Relaxed structures: NbSeSI2

Sheets with different numbers of (001) layers were taken from layered NbSeSI2, stacked as in the bulk. Indices refer to the conventional cell of the ordered crystal (P-1). Each sheet stands free in vacuum, and its atoms and in-plane lattice relaxed.

NbSeSI2 (P-1), relaxed in rVV10 (our DFT code):
{"group": "P-1", "cell": {"a": 7.004, "b": 7.032, "c": 7.828, "alpha": 89.96, "beta": 65.87, "gamma": 61.49}, "sites": [["I", "2i", 0.2653, 0.9121, 0.7595], ["I", "2i", 0.3332, 0.6932, 0.2411], ["Nb", "2i", 0.1233, 0.6183, 0.9981], ["S", "2i", 0.195, 0.2691, 0.1155], ["Se", "2i", 0.1584, 0.4378, 0.6773]]}

NbSeSI2 (P-1), relaxed in r2SCAN+D3(BJ) (our DFT code):
{"group": "P-1", "cell": {"a": 6.921, "b": 6.941, "c": 7.868, "alpha": 90.16, "beta": 113.8, "gamma": 118.09}, "sites": [["I", "2i", 0.2599, 0.0855, 0.2354], ["I", "2i", 0.3384, 0.3114, 0.764], ["Nb", "2i", 0.1226, 0.3808, 0.0013], ["S", "2i", 0.193, 0.7285, 0.8852], ["Se", "2i", 0.1547, 0.5602, 0.314]]}

A sheet of NbSeSI2 (P-1), 1 layer, relaxed in HSE06+D3 (VASP):
10
Lattice="6.8964 0.0211 0 -3.2602 6.0771 0 0 0 17.4726" pbc="T T F"
Se 3.553 0.187 6.564
I 1.085 2.936 7.09
I 3.885 5.399 7.09
S 4.393 1.594 7.944
Nb 2.221 0.742 8.736
Nb 1.415 5.356 8.736
S -0.756 4.504 9.529
I -0.249 0.699 10.383
I 2.551 3.163 10.383
Se 0.083 5.912 10.908

A sheet of NbSeSI2 (P-1), 1 layer, relaxed in rVV10 (our DFT code):
10
Lattice="6.999 0.0034 0 -3.3246 6.159 0 0 0 17.4726" pbc="T T F"
Se 3.607 0.181 6.513
I 1.057 2.954 7.052
I 3.933 5.416 7.052
S 4.467 1.624 7.933
Nb 2.248 0.748 8.736
Nb 1.426 5.415 8.736
S -0.792 4.539 9.539
I -0.259 0.747 10.421
I 2.617 3.209 10.421
Se 0.068 5.981 10.959

A sheet of NbSeSI2 (P-1), 1 layer, relaxed in r2SCAN+D3(BJ) (our DFT code):
10
Lattice="6.9305 0.0256 0 -3.2725 6.1093 0 0 0 17.4726" pbc="T T F"
Se 3.573 0.194 6.55
I 1.07 2.947 7.074
I 3.913 5.41 7.074
S 4.418 1.611 7.94
Nb 2.229 0.75 8.736
Nb 1.429 5.385 8.736
S -0.76 4.523 9.532
I -0.255 0.725 10.398
I 2.588 3.188 10.398
Se 0.085 5.941 10.923

A sheet of NbSeSI2 (P-1), 2 layers, relaxed in HSE06+D3 (VASP):
20
Lattice="6.8994 0.02 0 -3.2627 6.0709 0 0 0 24.403" pbc="T T F"
Se 3.56 0.189 6.446
I 1.093 2.934 6.972
I 3.895 5.395 6.975
S 4.403 1.597 7.824
Nb 2.233 0.746 8.621
Nb 1.421 5.352 8.616
S -0.748 4.502 9.415
I -0.241 0.708 10.256
I 2.57 3.172 10.255
Se 0.098 5.907 10.795
Se 0.272 2.659 13.608
I 3.873 1.787 14.147
I -2.2 5.393 14.148
S 1.118 4.063 14.988
Nb 1.399 1.748 15.782
Nb -1.052 3.213 15.787
S 6.129 0.918 16.579
I 3.374 3.19 17.428
I -0.723 5.632 17.431
Se 0.072 2.306 17.957

A sheet of NbSeSI2 (P-1), 2 layers, relaxed in rVV10 (our DFT code):
20
Lattice="7.0146 0.0011 0 -3.334 6.1564 0 0 0 24.403" pbc="T T F"
Se 3.609 0.173 6.501
I 1.066 2.943 7.037
I 3.943 5.408 7.045
S 4.477 1.613 7.919
Nb 2.262 0.742 8.731
Nb 1.424 5.401 8.719
S -0.795 4.527 9.523
I -0.263 0.756 10.398
I 2.647 3.219 10.394
Se 0.076 5.951 10.961
Se 0.276 2.721 13.442
I 3.949 1.761 14.005
I -2.295 5.454 14.009
S 1.146 4.145 14.88
Nb 1.423 1.774 15.672
Nb -1.072 3.272 15.684
S 6.223 0.904 16.484
I 3.423 3.266 17.358
I -0.714 5.73 17.366
Se 0.077 2.343 17.902

A sheet of NbSeSI2 (P-1), 2 layers, relaxed in r2SCAN+D3(BJ) (our DFT code):
20
Lattice="6.9354 0.0245 0 -3.2759 6.1017 0 0 0 24.403" pbc="T T F"
Se 3.573 0.187 6.509
I 1.073 2.935 7.032
I 3.919 5.395 7.037
S 4.424 1.604 7.896
Nb 2.238 0.745 8.7
Nb 1.428 5.37 8.691
S -0.759 4.511 9.495
I -0.256 0.731 10.346
I 2.608 3.193 10.344
Se 0.096 5.92 10.89
Se 0.28 2.693 13.513
I 3.908 1.78 14.057
I -2.231 5.42 14.059
S 1.136 4.101 14.908
Nb 1.414 1.766 15.703
Nb -1.051 3.242 15.712
S 6.164 0.932 16.507
I 3.393 3.242 17.366
I -0.696 5.677 17.371
Se 0.079 2.323 17.894
